Relaxed crystal structures

CaNi(SeO3)2 (P-1), relaxed in r2SCAN+U:
{"group": "P-1", "cell": {"a": 7.197, "b": 8.61, "c": 5.062, "alpha": 94.78, "beta": 70.75, "gamma": 82.45}, "sites": [["Ni", "2i", 0.9761, 0.1019, 0.7699], ["Ca", "2i", 0.7778, 0.4996, 0.3098], ["Se", "2i", 0.2408, 0.2295, 0.1742], ["Se", "2i", 0.6352, 0.1703, 0.3886], ["O", "2i", 0.1455, 0.0851, 0.0321], ["O", "2i", 0.8084, 0.0772, 0.5142], ["O", "2i", 0.1213, 0.2609, 0.5336], ["O", "2i", 0.7699, 0.2489, 0.0982], ["O", "2i", 0.1297, 0.4022, 0.1118], ["O", "2i", 0.5435, 0.3465, 0.6016]]}

CaNi(TeO3)2 (P-1), relaxed in r2SCAN+U:
{"group": "P-1", "cell": {"a": 7.468, "b": 8.851, "c": 5.248, "alpha": 95.8, "beta": 67.97, "gamma": 84.12}, "sites": [["Ni", "2i", 0.9838, 0.1012, 0.7659], ["Ca", "2i", 0.7773, 0.5, 0.293], ["Te", "2i", 0.258, 0.2286, 0.1504], ["Te", "2i", 0.6364, 0.1641, 0.3955], ["O", "2i", 0.1487, 0.0726, 0.0116], ["O", "2i", 0.8207, 0.0784, 0.5265], ["O", "2i", 0.1434, 0.2555, 0.5401], ["O", "2i", 0.7874, 0.2505, 0.0886], ["O", "2i", 0.1189, 0.4078, 0.1223], ["O", "2i", 0.5407, 0.3593, 0.6117]]}

CaNi(SeO3)2 (C2/c), relaxed in r2SCAN+U:
{"group": "C2/c", "cell": {"a": 7.748, "b": 17.535, "c": 4.988, "beta": 110.91}, "sites": [["Ni", "4e", 0, 0.0512, 0.75], ["Ca", "4e", 0, 0.2266, 0.25], ["Se", "8f", 0.291, 0.0943, 0.3759], ["O", "8f", 0.1359, 0.1288, 0.058], ["O", "8f", 0.1684, 0.0334, 0.5123], ["O", "8f", 0.2953, 0.1743, 0.5672]]}

CaNi(SeO3)2 (C2/c), relaxed in r2SCAN+U:
{"group": "C2/c", "cell": {"a": 7.067, "b": 17.835, "c": 4.963, "beta": 108.82}, "sites": [["Ni", "4e", 0, 0.0433, 0.75], ["Ca", "4e", 0, 0.2189, 0.75], ["Se", "8f", 0.3014, 0.1077, 0.397], ["O", "8f", 0.1785, 0.0392, 0.1631], ["O", "8f", 0.1628, 0.1224, 0.6158], ["O", "8f", 0.2551, 0.1884, 0.2035]]}

Ca4NiO5 (P21/m), relaxed in r2SCAN+U:
{"group": "P2_1/m", "cell": {"a": 8.04, "b": 3.313, "c": 9.942, "beta": 105.98}, "sites": [["Ni", "2e", 0.0489, 0.25, 0.1427], ["Ca", "2e", 0.4443, 0.25, 0.3451], ["Ca", "2e", 0.8522, 0.25, 0.5565], ["Ca", "2e", 0.2445, 0.25, 0.754], ["Ca", "2e", 0.6655, 0.25, 0.9534], ["O", "2e", 0.1235, 0.25, 0.9496], ["O", "2e", 0.5459, 0.25, 0.1464], ["O", "2e", 0.9522, 0.25, 0.3426], ["O", "2e", 0.352, 0.25, 0.5516], ["O", "2e", 0.768, 0.25, 0.7607]]}
